Relaxed structures: R-3m RbTbS2(10-14) on P3221 SiO2(10-10)

3 cells of RbTbS2(10-14) on 4 of SiO2(10-10), with [12-3-1] along [1-210]; the film is strained by −0.6% and −3.1% in the plane and +0.8% along its normal. The learned potential PET-MAD placed the film on the substrate, for up to three pairs of terminations. DFT then relaxed up to 6 Å on each side of the interface, with the rest of the substrate held and the rest of the film rigid, and the same atoms of each slab alone.

The interface (120 O, 21 Rb, 42 S, 60 Si and 21 Tb atoms), relaxed in r2SCAN+rVV10:
264
Lattice="-9.748 0 0 -4.874 -10.7655 0 0 0 56" pbc="T T F"
O -8.764 -6.82 7.403
O -3.89 -6.82 7.403
O -8.764 -1.437 7.403
O -3.89 -1.437 7.403
O -11.87 -10.005 7.642
O -6.995 -10.005 7.642
O -6.995 -4.622 7.642
O -2.122 -4.622 7.642
Si -8.28 -5.601 8.193
Si -3.406 -5.601 8.193
Si -8.28 -0.218 8.193
Si -3.406 -0.218 8.193
Si -10.784 -9.182 8.411
Si -5.91 -9.182 8.411
Si -10.784 -3.799 8.411
Si -5.91 -3.799 8.411
O -9.342 -9.734 8.499
O -4.468 -9.734 8.499
O -9.342 -4.351 8.499
O -4.468 -4.351 8.499
O -11.064 -7.964 9.355
O -6.19 -7.964 9.355
O -6.19 -2.581 9.355
O -1.316 -2.581 9.355
O -7.778 -5.902 9.757
O -2.904 -5.902 9.757
O -7.778 -0.52 9.757
O -2.904 -0.52 9.757
Si -11.986 -7.179 10.452
Si -7.112 -7.179 10.452
Si -7.112 -1.796 10.452
Si -2.238 -1.796 10.452
O -12.996 -8.296 11.027
O -8.122 -8.296 11.027
O -8.122 -2.913 11.027
O -3.248 -2.913 11.027
O -11.05 -6.605 11.639
O -6.176 -6.605 11.639
O -6.176 -1.223 11.639
O -1.302 -1.223 11.639
O -10.09 -9.585 12.162
O -5.216 -9.585 12.162
O -10.09 -4.202 12.162
O -5.216 -4.202 12.162
Si -13.493 -8.963 12.407
Si -8.619 -8.963 12.407
Si -8.619 -3.581 12.407
Si -3.745 -3.581 12.407
Si -11.053 -5.383 12.707
Si -6.179 -5.383 12.707
Si -6.179 0 12.707
Si -1.305 0 12.707
O -12.53 -10.161 12.933
O -7.656 -10.161 12.933
O -7.656 -4.779 12.933
O -2.782 -4.779 12.933
O -8.641 -7.781 13.502
O -3.767 -7.781 13.502
O -8.641 -2.398 13.502
O -3.767 -2.398 13.502
O -10.51 -5.987 14.1
O -5.636 -5.987 14.1
O -5.636 -0.604 14.1
O -0.762 -0.604 14.1
Si -9.575 -7.177 14.668
Si -4.701 -7.177 14.668
Si -9.575 -1.794 14.668
Si -4.701 -1.794 14.668
O -10.51 -8.367 15.236
O -5.636 -8.367 15.236
O -10.51 -2.984 15.236
O -5.636 -2.984 15.236
O -8.641 -6.573 15.834
O -3.767 -6.573 15.834
O -8.641 -1.19 15.834
O -3.767 -1.19 15.834
O -12.53 -9.575 16.402
O -7.656 -9.575 16.402
O -7.656 -4.193 16.402
O -2.782 -4.193 16.402
Si -11.053 -8.971 16.628
Si -6.179 -8.971 16.628
Si -11.053 -3.588 16.628
Si -6.179 -3.588 16.628
Si -8.616 -5.383 16.928
Si -3.742 -5.383 16.928
Si -8.616 0 16.928
Si -3.742 0 16.928
O -10.093 -10.161 17.154
O -5.219 -10.161 17.154
O -10.093 -4.779 17.154
O -5.219 -4.779 17.154
O -11.078 -7.781 17.723
O -6.204 -7.781 17.723
O -6.204 -2.398 17.723
O -1.33 -2.398 17.723
O -8.073 -5.987 18.321
O -3.199 -5.987 18.321
O -8.073 -0.604 18.321
O -3.199 -0.604 18.321
Si -12.012 -7.177 18.889
Si -7.138 -7.177 18.889
Si -7.138 -1.794 18.889
Si -2.264 -1.794 18.889
O -12.947 -8.367 19.457
O -8.073 -8.367 19.457
O -8.073 -2.984 19.457
O -3.199 -2.984 19.457
O -11.078 -6.573 20.055
O -6.204 -6.573 20.055
O -6.204 -1.19 20.055
O -1.33 -1.19 20.055
O -10.093 -9.575 20.623
O -5.219 -9.575 20.623
O -10.093 -4.193 20.623
O -5.219 -4.193 20.623
Si -13.49 -8.971 20.849
Si -8.616 -8.971 20.849
Si -8.616 -3.588 20.849
Si -3.742 -3.588 20.849
Si -11.053 -5.383 21.149
Si -6.179 -5.383 21.149
Si -6.179 0 21.149
Si -1.305 0 21.149
O -12.53 -10.161 21.375
O -7.656 -10.161 21.375
O -7.656 -4.779 21.375
O -2.782 -4.779 21.375
O -8.641 -7.781 21.944
O -3.767 -7.781 21.944
O -8.641 -2.398 21.944
O -3.767 -2.398 21.944
O -10.53 -5.995 22.543
O -5.64 -5.979 22.543
O -5.612 -0.583 22.537
O -0.783 -0.646 22.54
Si -9.58 -7.179 23.105
Si -4.687 -7.159 23.101
Si -9.474 -1.713 23.138
Si -4.648 -1.732 23.138
O -10.524 -8.354 23.722
O -5.561 -8.39 23.655
O -5.586 -2.84 23.842
O -10.254 -2.946 23.868
O -8.622 -6.532 24.215
O -3.718 -6.519 24.216
O -8.517 -0.974 24.195
O -3.674 -1.039 24.237
O -2.75 -4.098 24.625
O -7.604 -4.234 24.776
O -7.564 -9.423 24.919
Si -6.058 -8.859 25.122
Si -11.042 -3.591 25.083
O -12.426 -9.521 25.245
Si -10.953 -8.882 25.194
Si -6.172 -3.548 25.174
Si -3.687 -5.292 25.26
Si -8.492 -10.645 25.376
Si -8.511 -5.411 25.374
Si -13.454 -10.76 25.503
O -5.175 -10.108 25.636
O -10.215 -5.019 25.571
O -5.149 -4.736 25.573
O -9.963 -10.064 25.695
O -5.953 -7.543 26.05
O -10.79 -7.631 26.216
O -1.42 -2.546 26.31
O -6.377 -2.506 26.377
O -2.863 -5.794 26.555
O -8.089 -6.175 26.701
O -3.083 -0.58 26.744
Si -11.049 -6.135 26.766
O -8.296 -0.869 26.818
Si -2.72 -2.081 27.151
Si -6.895 -7.14 27.347
O -8.631 -3.587 27.288
Si -7.689 -2.305 27.381
O -3.68 -3.09 27.751
O -7.468 -8.476 27.966
O -10.486 -5.746 28.142
Rb -10.268 -9.838 28.796
S -6.036 -5.909 28.829
Tb -8.783 -4.82 29.261
S -7.276 -2.066 29.432
S -13.889 -9.252 29.747
Rb -12.397 -6.376 30.014
Tb -6.73 -8.429 30.072
S -10.804 -3.434 30.306
Rb -4.311 -3.076 30.272
Tb -9.77 -0.946 30.307
S -2.613 -0.242 30.266
S -9.204 -7.281 30.426
S -8.075 -4.55 32.677
S -6.479 -8.204 32.831
S -9.7 -0.961 32.915
Rb -12.997 -8.913 32.963
Rb -6.534 -1.717 33.023
Tb -7.46 -10.753 33.126
Tb -8.994 -7.098 33.062
Tb -10.578 -3.591 33.077
Rb -4.981 -5.385 33.182
S -9.909 -9.704 33.331
S -11.566 -6.091 33.309
S -3.414 -2.567 33.343
S -7.342 -10.716 35.864
S -8.967 -7.128 35.864
S -10.592 -3.539 35.864
Tb -9.871 -9.68 36.094
Rb -5.809 -7.889 36.096
Tb -11.496 -6.092 36.094
Rb -7.434 -4.301 36.096
Tb -3.372 -2.503 36.094
Rb -9.059 -0.712 36.096
S -12.4 -8.649 36.327
S -4.277 -5.06 36.327
S -5.902 -1.472 36.327
S -9.832 -9.663 38.882
S -11.457 -6.075 38.882
S -3.333 -2.486 38.882
Rb -6.674 -10.424 39.114
Tb -12.361 -8.627 39.112
Rb -8.299 -6.836 39.114
Tb -4.237 -5.039 39.112
Rb -9.924 -3.247 39.114
Tb -5.862 -1.45 39.112
S -5.142 -7.595 39.345
S -6.767 -4.007 39.345
S -8.391 -0.418 39.345
S -12.322 -8.61 41.901
S -4.198 -5.021 41.901
S -5.823 -1.433 41.901
Rb -9.164 -9.371 42.132
Tb -5.102 -7.574 42.13
Rb -10.789 -5.782 42.132
Tb -6.727 -3.985 42.13
Rb -2.665 -2.194 42.132
Tb -8.352 -0.397 42.13
S -6.007 -10.131 42.363
S -7.632 -6.542 42.363
S -9.256 -2.954 42.363
S -5.065 -7.554 44.928
S -6.69 -3.966 44.928
S -8.314 -0.378 44.928
Tb -5.94 -10.103 45.148
Tb -7.565 -6.514 45.148
Tb -9.19 -2.926 45.148
Rb -11.696 -8.337 45.166
Rb -3.572 -4.748 45.166
Rb -5.197 -1.16 45.166
S -8.505 -9.094 45.263
S -10.13 -5.505 45.263
S -2.006 -1.917 45.263
S -6.017 -10.136 47.918
Tb -8.581 -9.126 47.911
S -7.642 -6.547 47.918
Tb -10.205 -5.537 47.911
S -9.267 -2.959 47.918
Tb -2.082 -1.948 47.911
S -10.983 -8.045 48.365
Rb -4.462 -7.304 48.424
S -2.859 -4.456 48.365
Rb -6.086 -3.716 48.424
S -4.484 -0.868 48.365
Rb -7.711 -0.127 48.424

The strained slab of R-3m RbTbS2(10-14) alone (21 Rb, 42 S and 21 Tb atoms), relaxed in r2SCAN+rVV10:
84
Lattice="-9.748 0 0 -4.874 -10.7655 0 0 0 32" pbc="T T F"
Rb -11.395 -10.67 6.683
S -9.8 -7.824 6.746
Rb -3.274 -7.08 6.676
S -11.425 -4.235 6.747
Rb -4.898 -3.492 6.693
S -3.302 -0.647 6.751
S -4.819 -9.905 7.189
Tb -7.388 -8.898 7.201
S -6.444 -6.317 7.19
Tb -9.013 -5.309 7.201
S -8.069 -2.728 7.19
Tb -0.889 -1.72 7.201
S -7.319 -8.868 9.844
S -8.945 -5.281 9.844
S -0.821 -1.691 9.844
Tb -4.744 -9.873 9.964
Rb -10.501 -8.11 9.962
Tb -6.37 -6.285 9.964
Rb -2.38 -4.517 9.962
Tb -7.995 -2.697 9.964
Rb -4.002 -0.93 9.967
S -3.867 -7.32 10.179
S -5.492 -3.732 10.18
S -7.116 -0.144 10.179
S -4.822 -9.901 12.754
S -6.447 -6.312 12.754
S -8.072 -2.724 12.754
Rb -7.98 -9.14 12.986
Tb -3.918 -7.348 12.983
Rb -9.605 -5.551 12.986
Tb -5.543 -3.76 12.983
Rb -1.481 -1.963 12.986
Tb -7.168 -0.171 12.983
S -11.137 -8.38 13.216
S -3.014 -4.792 13.216
S -4.638 -1.203 13.216
S -3.957 -7.366 15.772
S -5.582 -3.777 15.772
S -7.207 -0.189 15.772
Rb -5.49 -10.193 16.004
Tb -11.177 -8.402 16.002
Rb -7.115 -6.604 16.004
Tb -3.053 -4.813 16.002
Rb -8.74 -3.016 16.004
Tb -4.678 -1.225 16.002
S -8.647 -9.433 16.235
S -10.272 -5.845 16.235
S -2.149 -2.256 16.235
S -11.216 -8.419 18.79
S -3.092 -4.83 18.79
S -4.717 -1.242 18.79
Tb -8.687 -9.455 19.02
Rb -4.625 -7.658 19.022
Tb -10.312 -5.867 19.02
Rb -6.25 -4.069 19.022
Tb -2.188 -2.278 19.02
Rb -7.875 -0.481 19.022
S -6.158 -10.487 19.253
S -7.782 -6.898 19.253
S -9.407 -3.31 19.253
S -8.724 -9.474 21.818
S -10.349 -5.886 21.818
S -2.226 -2.297 21.818
Tb -6.225 -10.514 22.038
Tb -7.849 -6.926 22.038
Tb -9.474 -3.337 22.038
Rb -11.842 -8.692 22.055
Rb -3.718 -5.104 22.055
Rb -5.343 -1.515 22.055
S -5.284 -7.935 22.153
S -6.909 -4.346 22.153
S -8.534 -0.758 22.153
S -6.147 -10.482 24.808
Tb -5.209 -7.903 24.801
S -7.772 -6.893 24.808
Tb -6.833 -4.315 24.801
S -9.397 -3.305 24.808
Tb -8.458 -0.726 24.801
Rb -9.328 -9.725 25.313
S -12.555 -8.984 25.255
Rb -10.952 -6.136 25.313
S -4.431 -5.395 25.255
Rb -2.829 -2.547 25.313
S -6.056 -1.807 25.255

The interface (120 O, 21 Rb, 42 S, 60 Si and 21 Tb atoms), relaxed in r2SCAN+rVV10:
264
Lattice="-9.748 0 0 -4.874 -10.7655 0 0 0 56" pbc="T T F"
O -10.149 -6.26 6.918
O -5.275 -6.26 6.918
O -5.275 -0.878 6.918
O -0.401 -0.878 6.918
Si -9.779 -7.012 8.17
Si -4.905 -7.012 8.17
Si -9.779 -1.629 8.17
Si -4.905 -1.629 8.17
O -10.487 -8.347 8.712
O -5.613 -8.347 8.712
O -10.487 -2.964 8.712
O -5.613 -2.964 8.712
O -8.673 -6.57 9.266
O -3.799 -6.57 9.266
O -8.673 -1.187 9.266
O -3.799 -1.187 9.266
O -12.494 -9.588 9.856
O -7.62 -9.588 9.856
O -7.62 -4.205 9.856
O -2.746 -4.205 9.856
Si -11.027 -8.972 10.101
Si -6.153 -8.972 10.101
Si -11.027 -3.589 10.101
Si -6.153 -3.589 10.101
Si -8.588 -5.385 10.377
Si -3.714 -5.385 10.377
Si -8.588 -0.003 10.377
Si -3.714 -0.003 10.377
O -10.067 -10.167 10.608
O -5.193 -10.167 10.608
O -10.067 -4.784 10.608
O -5.193 -4.784 10.608
O -11.06 -7.793 11.204
O -6.186 -7.793 11.204
O -6.186 -2.411 11.204
O -1.312 -2.411 11.204
O -8.052 -6.005 11.761
O -3.178 -6.005 11.761
O -8.052 -0.623 11.761
O -3.178 -0.623 11.761
Si -12.003 -7.187 12.364
Si -7.129 -7.187 12.364
Si -7.129 -1.804 12.364
Si -2.255 -1.804 12.364
O -12.946 -8.37 12.928
O -8.072 -8.37 12.928
O -8.072 -2.987 12.928
O -3.198 -2.987 12.928
O -11.078 -6.573 13.529
O -6.204 -6.573 13.529
O -6.204 -1.19 13.529
O -1.33 -1.19 13.529
O -10.093 -9.575 14.097
O -5.219 -9.575 14.097
O -10.093 -4.193 14.097
O -5.219 -4.193 14.097
Si -13.49 -8.971 14.323
Si -8.616 -8.971 14.323
Si -8.616 -3.588 14.323
Si -3.742 -3.588 14.323
Si -11.053 -5.383 14.623
Si -6.179 -5.383 14.623
Si -6.179 0 14.623
Si -1.305 0 14.623
O -12.53 -10.161 14.849
O -7.656 -10.161 14.849
O -7.656 -4.779 14.849
O -2.782 -4.779 14.849
O -8.641 -7.781 15.417
O -3.767 -7.781 15.417
O -8.641 -2.398 15.417
O -3.767 -2.398 15.417
O -10.51 -5.987 16.015
O -5.636 -5.987 16.015
O -5.636 -0.604 16.015
O -0.762 -0.604 16.015
Si -9.575 -7.177 16.584
Si -4.701 -7.177 16.584
Si -9.575 -1.794 16.584
Si -4.701 -1.794 16.584
O -10.51 -8.367 17.152
O -5.636 -8.367 17.152
O -10.51 -2.984 17.152
O -5.636 -2.984 17.152
O -8.641 -6.573 17.75
O -3.767 -6.573 17.75
O -8.641 -1.19 17.75
O -3.767 -1.19 17.75
O -12.53 -9.575 18.318
O -7.656 -9.575 18.318
O -7.656 -4.193 18.318
O -2.782 -4.193 18.318
Si -11.053 -8.971 18.544
Si -6.179 -8.971 18.544
Si -11.053 -3.588 18.544
Si -6.179 -3.588 18.544
Si -8.616 -5.383 18.844
Si -3.742 -5.383 18.844
Si -8.616 0 18.844
Si -3.742 0 18.844
O -10.093 -10.161 19.07
O -5.219 -10.161 19.07
O -10.093 -4.779 19.07
O -5.219 -4.779 19.07
O -11.078 -7.781 19.638
O -6.204 -7.781 19.638
O -6.204 -2.398 19.638
O -1.33 -2.398 19.638
O -8.073 -5.987 20.236
O -3.199 -5.987 20.236
O -8.073 -0.604 20.236
O -3.199 -0.604 20.236
Si -12.012 -7.177 20.805
Si -7.138 -7.177 20.805
Si -7.138 -1.794 20.805
Si -2.264 -1.794 20.805
O -12.947 -8.367 21.373
O -8.073 -8.367 21.373
O -8.073 -2.984 21.373
O -3.199 -2.984 21.373
O -11.078 -6.573 21.971
O -6.204 -6.573 21.971
O -6.204 -1.19 21.971
O -1.33 -1.19 21.971
O -10.093 -9.575 22.539
O -5.219 -9.575 22.539
O -10.093 -4.193 22.539
O -5.219 -4.193 22.539
Si -13.49 -8.971 22.765
Si -8.616 -8.971 22.765
Si -8.616 -3.588 22.765
Si -3.742 -3.588 22.765
Si -11.058 -5.375 23.046
Si -6.175 -10.764 23.057
Si -6.186 -5.405 23.076
Si -6.156 -0.017 23.078
O -7.657 -10.17 23.287
O -12.5 -10.145 23.323
O -7.643 -4.76 23.306
O -2.805 -4.803 23.259
O -8.672 -2.367 23.773
O -8.725 -7.84 23.908
O -3.74 -7.708 23.851
O -3.647 -2.467 23.946
O -5.74 -6.136 24.445
O -10.521 -5.933 24.431
O -5.537 -0.745 24.407
O -0.711 -0.552 24.433
Si -9.519 -1.735 24.981
Si -9.539 -7.042 25.066
Si -4.539 -7.011 25.107
Si -4.441 -1.682 25.104
O -10.452 -2.829 25.68
O -8.408 -6.269 25.916
O -5.177 -3.056 25.933
O -8.315 -1.195 25.877
O -10.531 -7.903 25.986
O -4.824 -8.26 26.074
O -3.939 -5.75 26.078
O -3.518 -1.044 26.243
O -11.211 -10.297 26.567
Si -4.085 -4.296 26.758
O -6.327 -10.275 26.884
Si -7.57 -0.412 27.042
O -8.806 -9.398 27.067
O -7.588 -4.125 27.05
O -2.691 -3.665 27.113
Si -10.397 -9.002 27.197
Si -10.807 -3.333 27.194
Si -7.84 -10.65 27.316
Si -5.124 -9.271 27.348
Si -8.613 -5.422 27.277
O -10.098 -4.783 27.346
Si -6.349 -3.183 27.312
O -13.566 -10.228 27.72
O -6.759 -1.709 27.812
O -5.155 -4.103 28.011
O -10.395 -2.256 28.27
O -10.955 -8.663 28.61
O -5.498 -8.357 28.573
S -8.408 -6.698 28.876
Rb -12.824 -6.931 29.37
S -3.043 -0.324 29.41
Tb -6.608 -8.511 30.387
Tb -10.331 -1.755 30.393
Rb -11.176 -10.489 30.53
S -11.18 -4.312 30.675
Rb -4.554 -3.296 30.736
S -7.79 -2.602 30.925
S -14.261 -9.983 31.019
Tb -8.642 -5.041 30.974
S -6.015 -6.035 31.139
S -7.3 -8.819 33.181
S -0.791 -1.696 33.405
S -8.832 -5.272 33.605
Tb -4.769 -9.899 33.69
Rb -10.484 -8.042 33.709
Rb -2.3 -4.543 33.735
Tb -6.271 -6.289 33.772
Tb -7.976 -2.63 33.783
Rb -3.905 -0.874 33.796
S -3.809 -7.36 34.027
S -5.438 -3.667 34.001
S -7.052 -0.108 33.966
S -4.774 -9.888 36.531
S -6.399 -6.299 36.531
S -8.023 -2.711 36.531
Rb -7.931 -9.127 36.762
Tb -3.87 -7.335 36.76
Rb -9.556 -5.538 36.762
Tb -5.495 -3.747 36.76
Rb -1.433 -1.95 36.762
Tb -7.119 -0.158 36.76
S -11.088 -8.367 36.993
S -2.965 -4.778 36.993
S -4.59 -1.19 36.993
S -3.909 -7.352 39.549
S -5.533 -3.764 39.549
S -7.158 -0.175 39.549
Rb -5.442 -10.18 39.78
Tb -11.128 -8.389 39.778
Rb -7.066 -6.591 39.78
Tb -3.005 -4.8 39.778
Rb -8.691 -3.003 39.78
Tb -4.629 -1.212 39.778
S -8.599 -9.42 40.011
S -10.223 -5.832 40.011
S -2.1 -2.243 40.011
S -11.167 -8.406 42.567
S -3.044 -4.817 42.567
S -4.669 -1.229 42.567
Tb -8.639 -9.442 42.796
Rb -4.577 -7.645 42.798
Tb -10.263 -5.853 42.796
Rb -6.202 -4.056 42.798
Tb -2.14 -2.265 42.796
Rb -7.826 -0.468 42.798
S -6.109 -10.473 43.029
S -7.734 -6.885 43.029
S -9.359 -3.297 43.029
S -8.676 -9.461 45.595
S -10.301 -5.873 45.595
S -2.177 -2.284 45.595
Tb -6.176 -10.501 45.815
Rb -11.793 -8.679 45.832
Tb -7.801 -6.913 45.815
Rb -3.67 -5.09 45.832
Tb -9.425 -3.324 45.815
Rb -5.294 -1.502 45.832
S -5.236 -7.922 45.93
S -6.861 -4.333 45.93
S -8.485 -0.745 45.93
S -6.099 -10.469 48.584
Tb -5.16 -7.89 48.577
S -7.724 -6.88 48.584
Tb -6.785 -4.302 48.577
S -9.348 -3.292 48.584
Tb -8.41 -0.713 48.577
S -12.506 -8.971 49.031
S -4.383 -5.382 49.031
S -6.007 -1.794 49.031
Rb -9.279 -9.711 49.09
Rb -10.904 -6.123 49.09
Rb -2.78 -2.534 49.09
